Relaxed structures from a DFT study of the reaction O-Sn(NMe2)3* + NH3 → O-Sn(NH2)(NMe2)2* + HNMe2 (co-reactant's ligand exchange; following O-H* + Sn(NMe2)4 → O-Sn(NMe2)3* + HNMe2; the grafted Sn is bonded to one O of the surface) on α-cristobalite SiO2(101) with 4.9 single silanols per nm²

They can include metastable forms and reference structures, such as a clean host or a free molecule. Learned potentials proposed many of the starting structures, and made any amorphous part.

A slab (C6H36N4O64Si32Sn), relaxed in r2SCAN+rVV10 with the first 40 atoms held:
143
Lattice="12.8567 0 0 -2.0524 12.6918 0 0 0 25" pbc="T T F"
H 7.08 2.814 6
H 3.353 5.987 6
H -0.375 9.16 6
H 8.755 12.333 6
H 1.73 0.184 6.474
H 10.859 3.357 6.474
H 7.132 6.53 6.474
H 3.405 9.703 6.474
O 5.86 1.102 7.332
O 2.133 4.275 7.332
O 11.262 7.448 7.332
O 7.535 10.621 7.332
Si 6.589 2.542 7.355
Si 2.862 5.715 7.355
Si -0.866 8.888 7.355
Si 8.264 12.061 7.355
Si 2.254 0.295 7.843
O 9.267 0.518 7.774
Si 11.383 3.467 7.843
O 5.539 3.691 7.774
Si 7.656 6.64 7.843
O 1.812 6.864 7.774
Si 3.929 9.813 7.843
O 10.941 10.037 7.774
O 0 2.816 7.898
O 9.129 5.989 7.898
O 5.402 9.162 7.898
O 1.675 12.335 7.898
Si 5.232 0.017 8.345
O 2.383 1.84 8.29
Si 1.505 3.19 8.345
O 11.512 5.013 8.29
Si 10.634 6.363 8.345
O 7.785 8.186 8.29
Si 6.907 9.536 8.345
O 4.058 11.358 8.29
O 7.806 2.577 8.414
O 4.078 5.75 8.414
O 0.351 8.923 8.414
O 9.481 12.096 8.414
Si 5.372 4.889 8.85
Si 10.775 11.238 8.843
Si 9.107 1.721 8.857
O 10.409 2.677 8.863
O 6.681 5.84 8.867
Si 1.653 8.067 8.85
O 2.955 9.022 8.864
O -0.775 12.189 8.866
O 5.26 0.656 9.831
O 1.506 3.847 9.814
O 10.684 6.981 9.832
O 6.947 10.15 9.839
O 5.126 4.302 10.335
O 10.525 10.648 10.323
O 8.946 1.169 10.368
O 1.488 7.501 10.357
O 5.551 8.43 11.248
O 1.787 11.635 11.179
Si 4.625 0.358 11.287
O 0.157 2.127 11.263
Si 0.904 3.564 11.277
O 9.249 5.306 11.264
Si 10.035 6.721 11.28
Si 6.316 9.859 11.292
O 9.015 7.923 11.613
O 3.605 1.538 11.699
O -0.139 4.736 11.676
O 5.283 11.045 11.653
Si 5.679 4.448 11.846
Si 11.083 10.816 11.826
Si 9.431 1.343 11.906
O 7.158 3.816 11.945
Si 1.984 7.704 11.884
O -0.305 10.158 11.932
O 10.913 0.742 12.133
O 3.448 7.072 12.132
O -1.632 12.372 12.237
O 2.111 3.613 12.339
O 5.818 6.004 12.266
O 2.083 9.261 12.307
Si 1.201 10.622 12.3
O 5.794 0.316 12.405
Si 12.47 1.076 12.378
O 9.523 2.896 12.356
Si 8.657 4.258 12.355
O 11.2 6.733 12.405
Si 5.008 7.397 12.375
O 7.468 9.844 12.428
O 8.391 0.522 12.831
Si 3.373 2.712 12.796
Si -0.315 5.906 12.778
O 0.932 6.927 12.837
Si 8.817 9.026 12.79
O 10.084 10.041 12.834
Si 5.089 12.189 12.785
O 4.693 3.655 12.853
O 1.264 11.391 13.703
O 8.763 4.903 13.844
O -0.155 1.709 13.861
O 5.215 8.04 13.857
H 8.522 5.831 13.956
H 0.77 1.874 14.107
H 6.123 8.229 14.126
O 2.915 2.143 14.234
O 8.602 8.294 14.212
O -0.459 5.304 14.285
O 4.966 11.55 14.268
H 11.953 4.455 14.365
H 4.363 10.804 14.45
H 3.414 1.474 14.788
H 9.442 8.137 14.769
H -1.264 11.716 14.755
H 1.841 8.472 14.886
H 11.293 6.993 15.215
H 3.422 7.902 15.418
H 6.036 0.552 15.472
H -1.321 8.59 15.495
N 10.857 7.835 15.584
Sn 1.568 11.292 15.622
C 2.583 8.551 15.682
N 3.07 9.929 15.802
H 10.553 10.745 15.797
C -1.418 11.393 15.785
N 4.018 0.562 16.097
H 5.426 2.111 16.054
C 5.401 1.028 16.218
N -0.256 10.655 16.273
H -1.655 12.28 16.391
H 10.722 7.678 16.576
H 2.131 8.178 16.613
H 4.881 9.416 16.697
C 4.023 10.066 16.899
H 4.393 11.09 16.96
H 2.15 0.772 17.06
H 3.182 2.201 17.095
H 5.82 0.83 17.213
C 3.182 1.109 17.167
C -0.371 10.32 17.682
H -1.254 9.689 17.843
H 3.609 9.774 17.876
H 0.503 9.755 18.017
H 3.541 0.836 18.169
H -0.486 11.199 18.336

A slab (C6H36N4O64Si32Sn), relaxed in r2SCAN+rVV10 with the first 40 atoms held:
143
Lattice="12.8567 0 0 -2.0524 12.6918 0 0 0 25" pbc="T T F"
H 7.08 2.814 6
H 3.353 5.987 6
H -0.375 9.16 6
H 8.755 12.333 6
H 1.73 0.184 6.474
H 10.859 3.357 6.474
H 7.132 6.53 6.474
H 3.405 9.703 6.474
O 5.86 1.102 7.332
O 2.133 4.275 7.332
O 11.262 7.448 7.332
O 7.535 10.621 7.332
Si 6.589 2.542 7.355
Si 2.862 5.715 7.355
Si -0.866 8.888 7.355
Si 8.264 12.061 7.355
Si 2.254 0.295 7.843
O 9.267 0.518 7.774
Si 11.383 3.467 7.843
O 5.539 3.691 7.774
Si 7.656 6.64 7.843
O 1.812 6.864 7.774
Si 3.929 9.813 7.843
O 10.941 10.037 7.774
O 0 2.816 7.898
O 9.129 5.989 7.898
O 5.402 9.162 7.898
O 1.675 12.335 7.898
Si 5.232 0.017 8.345
O 2.383 1.84 8.29
Si 1.505 3.19 8.345
O 11.512 5.013 8.29
Si 10.634 6.363 8.345
O 7.785 8.186 8.29
Si 6.907 9.536 8.345
O 4.058 11.358 8.29
O 7.806 2.577 8.414
O 4.078 5.75 8.414
O 0.351 8.923 8.414
O 9.481 12.096 8.414
Si 10.777 11.24 8.841
Si 9.107 1.721 8.855
O 10.408 2.678 8.863
Si 5.373 4.889 8.851
O 6.68 5.84 8.866
Si 1.652 8.067 8.851
O 2.955 9.021 8.863
O -0.774 12.191 8.865
O 5.253 0.648 9.835
O 1.512 3.852 9.81
O 10.675 6.978 9.834
O 6.951 10.141 9.843
O 5.13 4.304 10.337
O 10.543 10.65 10.321
O 8.942 1.162 10.363
O 1.476 7.508 10.358
O 0.144 2.139 11.248
O 5.53 8.431 11.242
O 1.772 11.639 11.202
Si 4.619 0.359 11.293
Si 0.898 3.572 11.269
O 9.23 5.316 11.278
Si 10.028 6.724 11.284
Si 6.305 9.854 11.291
O 9.021 7.937 11.621
O 5.281 11.049 11.642
O 3.606 1.548 11.701
O -0.144 4.748 11.652
Si 11.084 10.838 11.828
Si 9.428 1.34 11.9
Si 5.674 4.455 11.852
Si 1.971 7.704 11.887
O 7.15 3.819 11.963
O -0.314 10.163 11.98
O 10.911 0.74 12.121
O 3.432 7.063 12.122
O -1.622 12.395 12.225
O 9.521 2.895 12.339
O 2.099 3.617 12.336
O 5.81 6.012 12.267
O 2.074 9.26 12.318
Si 1.2 10.625 12.331
O 5.791 0.313 12.409
Si 12.465 1.09 12.368
Si 8.653 4.255 12.365
O 11.196 6.728 12.407
Si 4.988 7.398 12.371
O 7.441 9.823 12.446
O 8.39 0.522 12.826
Si 3.364 2.721 12.798
Si -0.32 5.893 12.781
O 0.918 6.929 12.84
Si 8.814 9.042 12.794
O 10.06 10.082 12.822
Si 5.089 12.186 12.781
O 4.68 3.669 12.857
O 1.277 11.387 13.736
O -0.172 1.728 13.849
O 8.775 4.873 13.862
O 5.172 8.048 13.853
H 8.572 5.806 14
H 0.749 1.895 14.106
H 6.068 8.27 14.129
O 2.904 2.152 14.233
O 8.669 8.324 14.235
H -1.275 8.356 14.174
O -0.443 5.27 14.274
O 4.978 11.543 14.261
H 11.92 4.449 14.364
H 4.36 10.813 14.463
H 9.551 8.268 14.727
H 3.426 1.513 14.805
H -1.207 11.81 14.79
H 1.843 8.536 14.931
N 11.234 8.2 15.117
H 6.076 0.638 15.346
H 11.558 7.273 15.378
H 3.408 7.945 15.483
C 2.58 8.613 15.733
H -1.135 8.882 15.696
Sn 1.612 11.371 15.655
N 3.091 9.984 15.837
C -1.362 11.557 15.839
H 5.492 2.202 15.94
H 10.593 10.935 15.899
N 4.097 0.643 16.084
C 5.482 1.12 16.119
N -0.215 10.818 16.362
H -1.568 12.487 16.389
H 2.114 8.262 16.666
H 4.899 9.459 16.736
C 4.047 10.119 16.932
H 4.428 11.14 16.982
H 5.96 0.936 17.09
H 3.299 2.289 17.104
H 2.291 0.843 17.161
C 3.321 1.198 17.195
C -0.341 10.531 17.783
H 3.631 9.842 17.911
H -1.231 9.912 17.957
H 0.526 9.97 18.141
H 3.748 0.949 18.176
H -0.451 11.432 18.406

A slab (C6H36N4O64Si32Sn), relaxed in r2SCAN+rVV10 with the first 40 atoms held:
143
Lattice="12.8567 0 0 -2.0524 12.6918 0 0 0 25" pbc="T T F"
H 7.08 2.814 6
H 3.353 5.987 6
H -0.375 9.16 6
H 8.755 12.333 6
H 1.73 0.184 6.474
H 10.859 3.357 6.474
H 7.132 6.53 6.474
H 3.405 9.703 6.474
O 5.86 1.102 7.332
O 2.133 4.275 7.332
O 11.262 7.448 7.332
O 7.535 10.621 7.332
Si 6.589 2.542 7.355
Si 2.862 5.715 7.355
Si -0.866 8.888 7.355
Si 8.264 12.061 7.355
Si 2.254 0.295 7.843
O 9.267 0.518 7.774
Si 11.383 3.467 7.843
O 5.539 3.691 7.774
Si 7.656 6.64 7.843
O 1.812 6.864 7.774
Si 3.929 9.813 7.843
O 10.941 10.037 7.774
O 0 2.816 7.898
O 9.129 5.989 7.898
O 5.402 9.162 7.898
O 1.675 12.335 7.898
Si 5.232 0.017 8.345
O 2.383 1.84 8.29
Si 1.505 3.19 8.345
O 11.512 5.013 8.29
Si 10.634 6.363 8.345
O 7.785 8.186 8.29
Si 6.907 9.536 8.345
O 4.058 11.358 8.29
O 7.806 2.577 8.414
O 4.078 5.75 8.414
O 0.351 8.923 8.414
O 9.481 12.096 8.414
Si 10.777 11.241 8.84
Si 9.108 1.718 8.851
O 10.406 2.679 8.862
Si 5.375 4.888 8.853
O 6.679 5.843 8.865
Si 1.653 8.067 8.854
O 2.954 9.021 8.863
O -0.774 12.191 8.865
O 5.249 0.654 9.833
O 1.535 3.86 9.805
O 10.639 6.988 9.836
O 6.935 10.155 9.835
O 8.954 1.123 10.344
O 5.161 4.287 10.338
O 10.542 10.662 10.323
O 1.48 7.512 10.366
O 0.119 2.156 11.205
Si 0.889 3.58 11.245
O 1.788 11.644 11.213
Si 4.617 0.375 11.293
O 9.214 5.352 11.315
Si 9.999 6.765 11.3
O 5.518 8.47 11.266
Si 6.291 9.895 11.289
O -0.148 4.765 11.605
O 5.262 11.092 11.627
O 3.591 1.56 11.691
O 9.019 7.986 11.671
Si 11.089 10.867 11.825
Si 9.441 1.34 11.875
Si 5.674 4.467 11.864
Si 1.964 7.704 11.901
O 7.146 3.836 12.047
O -0.314 10.184 11.974
O 10.922 0.742 12.137
O 9.552 2.909 12.232
O 5.799 6.03 12.236
O 3.431 7.088 12.151
O -1.597 12.429 12.208
Si 12.475 1.113 12.347
O 2.064 3.615 12.343
O 2.05 9.257 12.341
Si 1.198 10.636 12.339
O 5.788 0.359 12.41
Si 8.667 4.253 12.379
O 11.195 6.767 12.399
Si 4.993 7.418 12.385
O 7.442 9.91 12.421
Si -0.347 5.89 12.745
O 8.391 0.558 12.819
Si 3.347 2.729 12.79
O 0.915 6.898 12.843
Si 8.796 9.123 12.817
O 10.063 10.139 12.832
Si 5.086 12.225 12.774
O 4.652 3.69 12.851
O 1.27 11.402 13.742
O -0.113 1.789 13.81
O 8.746 4.831 13.892
O 5.213 8.037 13.873
H 0.825 1.846 14.067
O 2.885 2.151 14.223
H 9.61 5.099 14.219
O -0.643 5.19 14.189
H 6.125 8.136 14.175
H -1.326 8.292 14.18
H -0.41 4.258 14.273
O 8.594 8.505 14.29
O 4.975 11.583 14.254
H 4.375 10.839 14.45
H 3.412 1.521 14.804
H 9.453 8.349 14.773
H -1.205 11.842 14.796
H 1.841 8.556 14.936
N 11.219 8.206 15.143
H 6.059 0.672 15.334
H 11.549 7.301 15.462
H 3.42 7.972 15.458
C 2.59 8.629 15.727
H -1.123 8.922 15.655
Sn 1.61 11.384 15.659
N 3.092 10.003 15.837
C -1.366 11.572 15.841
H 5.468 2.229 15.941
H 10.591 10.946 15.883
N 4.083 0.664 16.08
C 5.466 1.147 16.112
N -0.219 10.829 16.359
H -1.579 12.491 16.406
H 2.141 8.265 16.663
H 4.911 9.483 16.715
C 4.059 10.14 16.922
H 4.438 11.161 16.969
H 5.948 0.959 17.08
H 3.282 2.306 17.103
H 2.28 0.854 17.164
C 3.309 1.215 17.195
C -0.352 10.522 17.774
H -1.239 9.895 17.934
H 3.654 9.86 17.905
H 0.517 9.961 18.129
H 3.741 0.968 18.174
H -0.47 11.414 18.408

A slab (C6H36N4O64Si32Sn), relaxed in r2SCAN+rVV10 with the first 40 atoms held:
143
Lattice="12.8567 0 0 -2.0524 12.6918 0 0 0 25" pbc="T T F"
H 7.08 2.814 6
H 3.353 5.987 6
H -0.375 9.16 6
H 8.755 12.333 6
H 1.73 0.184 6.474
H 10.859 3.357 6.474
H 7.132 6.53 6.474
H 3.405 9.703 6.474
O 5.86 1.102 7.332
O 2.133 4.275 7.332
O 11.262 7.448 7.332
O 7.535 10.621 7.332
Si 6.589 2.542 7.355
Si 2.862 5.715 7.355
Si -0.866 8.888 7.355
Si 8.264 12.061 7.355
Si 2.254 0.294 7.843
O 9.266 0.518 7.774
Si 11.383 3.467 7.843
O 5.539 3.691 7.774
Si 7.656 6.64 7.843
O 1.812 6.864 7.774
Si 3.929 9.813 7.843
O 10.942 10.037 7.774
O 0 2.816 7.898
O 9.129 5.989 7.898
O 5.402 9.162 7.898
O 1.675 12.335 7.898
Si 5.232 0.017 8.345
O 2.383 1.84 8.29
Si 1.505 3.19 8.345
O 11.512 5.013 8.29
Si 10.634 6.363 8.345
O 7.785 8.186 8.29
Si 6.907 9.536 8.345
O 4.058 11.358 8.29
O 7.806 2.577 8.414
O 4.078 5.75 8.414
O 0.351 8.923 8.414
O 9.48 12.096 8.414
Si 10.775 11.237 8.845
Si 9.108 1.72 8.851
O 10.408 2.678 8.865
Si 5.374 4.889 8.852
O 6.679 5.843 8.866
Si 1.654 8.067 8.852
O 2.955 9.023 8.862
O -0.777 12.19 8.867
O 5.259 0.657 9.831
O 1.49 3.848 9.814
O 10.683 6.992 9.828
O 6.937 10.175 9.826
O 5.153 4.294 10.338
O 10.528 10.643 10.326
O 8.95 1.144 10.353
O 1.496 7.507 10.36
O 9.233 5.319 11.237
O 1.772 11.662 11.196
Si 4.617 0.381 11.288
O 0.148 2.156 11.303
Si 0.892 3.6 11.288
Si 10.033 6.727 11.274
O 5.557 8.472 11.256
Si 6.307 9.906 11.283
O 9.004 7.927 11.607
O 5.276 11.09 11.648
O 3.607 1.575 11.685
O -0.14 4.777 11.683
Si 11.083 10.813 11.832
Si 9.436 1.342 11.883
Si 5.689 4.47 11.856
Si 1.988 7.72 11.889
O 7.169 3.846 12.006
O -0.304 10.166 11.952
O 10.912 0.734 12.144
O 3.458 7.105 12.144
O 5.821 6.032 12.236
O -1.632 12.374 12.225
O 9.551 2.902 12.293
O 2.114 3.653 12.332
Si 8.687 4.27 12.346
O 2.087 9.281 12.301
Si 1.201 10.637 12.317
O 5.784 0.348 12.412
Si 12.471 1.071 12.381
O 11.183 6.747 12.408
Si 5.02 7.425 12.376
O 7.489 9.932 12.389
Si 8.793 9.053 12.749
O 8.385 0.567 12.832
Si 3.37 2.744 12.788
Si -0.323 5.939 12.807
O 0.94 6.943 12.84
O 10.074 10.038 12.838
Si 5.083 12.226 12.789
O 4.692 3.684 12.86
O 1.276 11.398 13.723
O 8.855 4.956 13.811
O -0.162 1.661 13.889
O 5.264 8.053 13.857
H 0.758 1.873 14.12
H 6.186 8.201 14.109
O 2.898 2.161 14.216
O 8.463 8.325 14.173
O -0.454 5.34 14.304
H 8.763 7.412 14.26
O 4.985 11.602 14.274
H 9.45 4.453 14.419
H 11.621 4.805 14.5
H 4.38 10.864 14.511
H 3.406 1.501 14.776
H -1.219 11.544 14.841
H 11.246 2.719 14.864
H 2.035 8.514 14.899
N 10.503 3.244 15.33
H 6.053 0.686 15.412
H 9.718 2.603 15.397
H 3.6 7.992 15.521
Sn 1.649 11.338 15.633
C 2.74 8.633 15.723
N 3.2 10.026 15.811
H 10.756 10.388 15.839
C -1.344 11.182 15.862
H 5.391 2.234 15.971
N 4.05 0.627 16.073
C 5.413 1.153 16.159
H 10.815 3.416 16.279
N -0.091 10.663 16.38
H -1.746 12.009 16.469
H 2.249 8.291 16.645
H 5.016 9.589 16.744
C 4.13 10.207 16.924
H 3.139 2.242 17.049
H 4.459 11.245 16.982
H 2.198 0.747 17.078
C 3.209 1.153 17.149
H 5.857 0.994 17.151
C -0.166 10.246 17.763
H -0.901 9.438 17.871
H 3.708 9.909 17.896
H 3.607 0.928 18.147
H 0.797 9.859 18.106
H -0.469 11.057 18.446

A slab (C6H33N3O64Si32Sn), relaxed in r2SCAN+rVV10 with the first 40 atoms held:
139
Lattice="12.8567 0 0 -2.0524 12.6918 0 0 0 25" pbc="T T F"
H 7.08 2.814 6
H 3.353 5.987 6
H -0.375 9.16 6
H 8.755 12.333 6
H 1.73 0.184 6.474
H 10.859 3.357 6.474
H 7.132 6.53 6.474
H 3.405 9.703 6.474
O 5.86 1.102 7.332
O 2.133 4.275 7.332
O 11.262 7.448 7.332
O 7.535 10.621 7.332
Si 6.589 2.542 7.355
Si 2.862 5.715 7.355
Si -0.866 8.888 7.355
Si 8.264 12.061 7.355
Si 2.254 0.294 7.843
O 9.266 0.518 7.774
Si 11.383 3.467 7.843
O 5.539 3.691 7.774
Si 7.656 6.64 7.843
O 1.812 6.864 7.774
Si 3.929 9.813 7.843
O 10.942 10.037 7.774
O 0 2.816 7.898
O 9.129 5.989 7.898
O 5.402 9.162 7.898
O 1.675 12.335 7.898
Si 5.232 0.017 8.345
O 2.383 1.84 8.29
Si 1.505 3.19 8.345
O 11.512 5.013 8.29
Si 10.634 6.363 8.345
O 7.785 8.186 8.29
Si 6.907 9.536 8.345
O 4.058 11.358 8.29
O 7.806 2.577 8.414
O 4.078 5.75 8.414
O 0.351 8.923 8.414
O 9.48 12.096 8.414
Si 9.103 1.72 8.846
Si 5.381 4.892 8.844
Si 10.773 11.238 8.848
O 10.41 2.67 8.866
O 6.68 5.851 8.863
Si 1.651 8.066 8.854
O 2.954 9.019 8.865
O -0.775 12.187 8.869
O 5.245 0.641 9.84
O 1.55 3.794 9.84
O 10.698 7.006 9.821
O 6.922 10.178 9.829
O 8.879 1.146 10.336
O 5.212 4.28 10.324
O 10.506 10.673 10.337
O 1.472 7.493 10.357
O 9.326 5.244 11.185
O 5.522 8.488 11.242
O 1.819 11.615 11.234
Si 4.641 0.352 11.313
O 0.189 2.074 11.295
Si 0.952 3.505 11.306
Si 10.057 6.685 11.258
Si 6.303 9.906 11.294
O 8.994 7.839 11.625
O 3.614 1.53 11.733
O -0.104 4.682 11.652
O 5.3 11.086 11.72
Si 9.428 1.301 11.846
Si 5.74 4.493 11.838
Si 11.068 10.784 11.846
Si 1.975 7.659 11.888
O -0.311 10.146 11.892
O 10.897 0.634 11.959
O 7.219 3.878 12.053
O 3.454 7.054 12.099
O 5.863 6.063 12.184
Si 12.415 1.021 12.341
O 9.6 2.854 12.271
Si 8.762 4.233 12.326
Si 5.006 7.419 12.346
O 2.041 9.208 12.344
Si 1.19 10.589 12.318
O -1.673 12.321 12.347
O 5.812 0.348 12.423
O 2.112 3.538 12.422
O 11.219 6.706 12.387
O 7.502 9.87 12.384
O 8.421 0.546 12.843
Si 3.457 2.715 12.835
O 4.71 3.736 12.808
Si -0.323 5.839 12.758
O 0.953 6.828 12.836
Si 8.794 8.982 12.754
O 10.088 9.951 12.832
Si 5.095 12.232 12.859
O 1.21 11.322 13.738
O 12.524 1.76 13.8
O 8.955 4.96 13.782
O 5.197 8.019 13.842
H 9.859 4.937 14.125
H 6.097 8.244 14.109
O -0.665 5.153 14.201
H 8.645 7.312 14.218
O 8.488 8.264 14.187
H -0.326 8.904 14.197
H -0.28 4.28 14.34
O 3.376 2.214 14.354
O 5.006 11.656 14.352
H 12.202 1.263 14.555
H 2.931 1.418 14.703
H 4.204 11.26 14.772
H 2.69 8.773 15.027
C -0.578 8.706 15.238
H 11.223 8.406 15.26
H 0.024 7.854 15.586
Sn 1.13 11.162 15.677
H 4.18 8.803 15.947
C 3.135 9.116 15.964
N -0.407 9.902 16.05
N 3.071 10.582 16.055
H -1.471 12.494 16.091
N 2.611 0.34 16.249
H 0.896 1.518 16.464
C 1.218 0.487 16.657
H 4.513 1.131 16.676
H 2.634 8.612 16.803
H 3.168 2.19 17.046
C 3.501 1.148 17.079
H 4.784 10.74 17.232
C 3.734 11.045 17.273
H 3.711 12.132 17.336
C -0.747 9.672 17.443
H 11.051 9.395 17.521
H 1.06 0.287 17.727
H -0.162 8.863 17.908
H -0.601 10.58 18.035
H 3.52 0.827 18.13
H 3.301 10.626 18.193

A slab (C4H29N3O64Si32Sn), relaxed in r2SCAN+rVV10 with the first 40 atoms held:
133
Lattice="12.8567 0 0 -2.0524 12.6918 0 0 0 25" pbc="T T F"
H 7.08 2.814 6
H 3.353 5.987 6
H -0.375 9.16 6
H 8.755 12.333 6
H 1.73 0.184 6.474
H 10.859 3.357 6.474
H 7.132 6.53 6.474
H 3.405 9.703 6.474
O 5.86 1.102 7.332
O 2.133 4.275 7.332
O 11.262 7.448 7.332
O 7.535 10.621 7.332
Si 6.589 2.542 7.355
Si 2.862 5.715 7.355
Si -0.866 8.888 7.355
Si 8.264 12.061 7.355
Si 2.254 0.295 7.843
O 9.267 0.518 7.774
Si 11.383 3.467 7.843
O 5.539 3.691 7.774
Si 7.656 6.64 7.843
O 1.812 6.864 7.774
Si 3.929 9.813 7.843
O 10.941 10.037 7.774
O 0 2.816 7.898
O 9.129 5.989 7.898
O 5.402 9.162 7.898
O 1.675 12.335 7.898
Si 5.232 0.017 8.345
O 2.383 1.84 8.29
Si 1.505 3.19 8.345
O 11.512 5.013 8.29
Si 10.634 6.363 8.345
O 7.785 8.186 8.29
Si 6.907 9.536 8.345
O 4.058 11.358 8.29
O 7.806 2.577 8.414
O 4.078 5.75 8.414
O 0.351 8.923 8.414
O 9.481 12.096 8.414
Si 10.774 11.237 8.848
Si 9.108 1.72 8.853
O 10.407 2.679 8.863
Si 5.378 4.89 8.851
O 6.679 5.848 8.864
Si 1.652 8.066 8.854
O 2.953 9.021 8.863
O -0.775 12.187 8.866
O 5.241 0.644 9.836
O 1.529 3.836 9.819
O 10.676 7.007 9.821
O 6.916 10.182 9.824
O 5.194 4.293 10.34
O 10.508 10.661 10.332
O 8.949 1.151 10.357
O 1.48 7.492 10.357
O 0.125 2.131 11.237
O 9.22 5.329 11.211
Si 4.595 0.398 11.297
Si 0.88 3.566 11.263
Si 10.005 6.745 11.257
O 5.486 8.517 11.252
Si 6.271 9.933 11.279
O 1.753 11.676 11.26
O -0.16 4.756 11.607
O 8.979 7.941 11.596
O 3.594 1.612 11.666
O 5.258 11.13 11.654
Si 11.055 10.826 11.844
Si 9.43 1.366 11.89
Si 5.682 4.513 11.868
Si 1.946 7.699 11.895
O -0.338 10.167 11.941
O 7.158 3.906 12.113
O 10.901 0.756 12.156
O 5.804 6.083 12.21
O 3.421 7.099 12.164
O 9.549 2.933 12.268
O 2.034 9.259 12.302
Si 1.161 10.625 12.349
O -1.655 12.381 12.255
O 5.767 0.397 12.415
Si 12.462 1.092 12.376
O 2.043 3.613 12.379
Si 8.699 4.3 12.355
O 11.158 6.752 12.393
Si 4.978 7.458 12.374
O 7.453 9.941 12.383
Si -0.374 5.89 12.743
Si 8.758 9.062 12.744
O 8.366 0.603 12.833
Si 3.359 2.761 12.793
O 4.645 3.748 12.842
O 0.895 6.889 12.831
O 10.041 10.044 12.841
Si 5.064 12.27 12.79
O -0.125 1.768 13.838
O 8.91 5.012 13.812
O 1.188 11.309 13.789
O 5.229 8.084 13.854
H 0.805 1.781 14.115
H 6.153 8.215 14.11
O 2.985 2.148 14.236
H 9.815 4.974 14.153
O -0.707 5.181 14.174
H 8.685 7.403 14.24
O 8.413 8.325 14.158
H -0.343 4.3 14.316
O 4.923 11.655 14.281
H 4.408 10.842 14.463
H 3.652 1.609 14.754
H 1.808 8.569 14.863
H 3.374 7.884 15.302
H 5.608 0.58 15.374
H -1.416 12.012 15.458
C 2.591 8.575 15.623
Sn 1.803 11.424 15.646
N 4.654 0.606 15.725
N 3.166 9.915 15.761
H 1.617 0.647 16.115
H -0.934 9.656 16.302
C -0.877 12.367 16.348
H 2.163 8.198 16.562
H 4.966 9.279 16.605
H 4.681 0.974 16.67
C 4.148 9.967 16.842
N 0.15 11.439 16.815
H 4.572 10.969 16.926
C -0.42 10.138 17.147
H -1.613 12.52 17.145
H 0.354 9.462 17.513
H 3.735 9.671 17.817
H -1.156 10.264 17.949

A slab (C4H29N3O64Si32Sn), relaxed in r2SCAN+rVV10 with the first 40 atoms held:
133
Lattice="12.8567 0 0 -2.0524 12.6918 0 0 0 25" pbc="T T F"
H 7.08 2.814 6
H 3.353 5.987 6
H -0.375 9.16 6
H 8.755 12.333 6
H 1.73 0.184 6.474
H 10.859 3.357 6.474
H 7.132 6.53 6.474
H 3.405 9.703 6.474
O 5.86 1.102 7.332
O 2.133 4.275 7.332
O 11.262 7.448 7.332
O 7.535 10.621 7.332
Si 6.589 2.542 7.355
Si 2.862 5.715 7.355
Si -0.866 8.888 7.355
Si 8.264 12.061 7.355
Si 2.254 0.295 7.843
O 9.267 0.518 7.774
Si 11.383 3.467 7.843
O 5.539 3.691 7.774
Si 7.656 6.64 7.843
O 1.812 6.864 7.774
Si 3.929 9.813 7.843
O 10.941 10.037 7.774
O 0 2.816 7.898
O 9.129 5.989 7.898
O 5.402 9.162 7.898
O 1.675 12.335 7.898
Si 5.232 0.017 8.345
O 2.383 1.84 8.29
Si 1.505 3.19 8.345
O 11.512 5.013 8.29
Si 10.634 6.363 8.345
O 7.785 8.186 8.29
Si 6.907 9.536 8.345
O 4.058 11.358 8.29
O 7.806 2.577 8.414
O 4.078 5.75 8.414
O 0.351 8.923 8.414
O 9.481 12.096 8.414
Si 10.774 11.237 8.848
Si 9.108 1.72 8.852
O 10.407 2.679 8.863
Si 5.378 4.89 8.851
O 6.679 5.847 8.864
Si 1.652 8.066 8.854
O 2.953 9.021 8.864
O -0.775 12.186 8.866
O 5.242 0.646 9.835
O 1.53 3.835 9.819
O 10.676 7.007 9.822
O 6.916 10.181 9.825
O 5.192 4.295 10.341
O 10.508 10.66 10.331
O 8.949 1.15 10.357
O 1.48 7.492 10.357
O 0.126 2.13 11.237
O 9.222 5.327 11.211
Si 4.596 0.395 11.295
Si 0.881 3.564 11.264
Si 10.006 6.743 11.257
O 5.491 8.512 11.253
Si 6.274 9.93 11.28
O 1.758 11.671 11.25
O -0.158 4.755 11.608
O 8.98 7.939 11.599
O 3.593 1.605 11.668
O 5.259 11.124 11.658
Si 11.057 10.824 11.842
Si 9.431 1.363 11.89
Si 5.682 4.51 11.869
Si 1.947 7.697 11.895
O -0.335 10.165 11.936
O 7.159 3.903 12.11
O 10.902 0.754 12.156
O 5.804 6.08 12.216
O 3.422 7.097 12.163
O 9.55 2.93 12.269
O 2.037 9.256 12.303
Si 1.165 10.623 12.343
O -1.653 12.38 12.254
O 5.768 0.394 12.413
Si 12.463 1.09 12.376
O 2.044 3.609 12.379
Si 8.699 4.297 12.354
O 11.16 6.751 12.393
Si 4.979 7.456 12.375
O 7.457 9.939 12.384
Si -0.373 5.889 12.743
Si 8.762 9.062 12.746
O 8.368 0.6 12.833
Si 3.36 2.756 12.793
O 4.647 3.742 12.841
O 0.897 6.888 12.832
O 10.046 10.042 12.841
Si 5.064 12.268 12.791
O -0.124 1.764 13.838
O 8.908 5.008 13.813
O 1.195 11.316 13.778
O 5.226 8.085 13.855
H 0.804 1.773 14.119
H 6.148 8.22 14.113
O 2.985 2.146 14.238
H 9.811 4.967 14.155
O -0.709 5.179 14.174
H 8.689 7.405 14.245
O 8.421 8.328 14.163
H -0.337 4.302 14.32
O 4.923 11.657 14.283
H 4.405 10.845 14.464
H 3.651 1.61 14.759
H 1.807 8.556 14.883
H 3.386 7.892 15.306
H 5.6 0.566 15.392
H -1.39 12.238 15.49
C 2.598 8.574 15.634
Sn 1.787 11.42 15.643
N 4.645 0.599 15.743
N 3.159 9.922 15.765
H -1.071 9.797 15.991
H 1.715 0.722 16.304
C -0.842 12.452 16.419
H 2.187 8.197 16.581
H 4.959 9.302 16.621
H 4.678 0.961 16.69
N 0.113 11.407 16.781
C 4.135 9.986 16.85
C -0.553 10.114 16.909
H 4.553 10.992 16.929
H 0.162 9.339 17.19
H -1.58 12.558 17.223
H -1.305 10.175 17.704
H 3.719 9.694 17.825
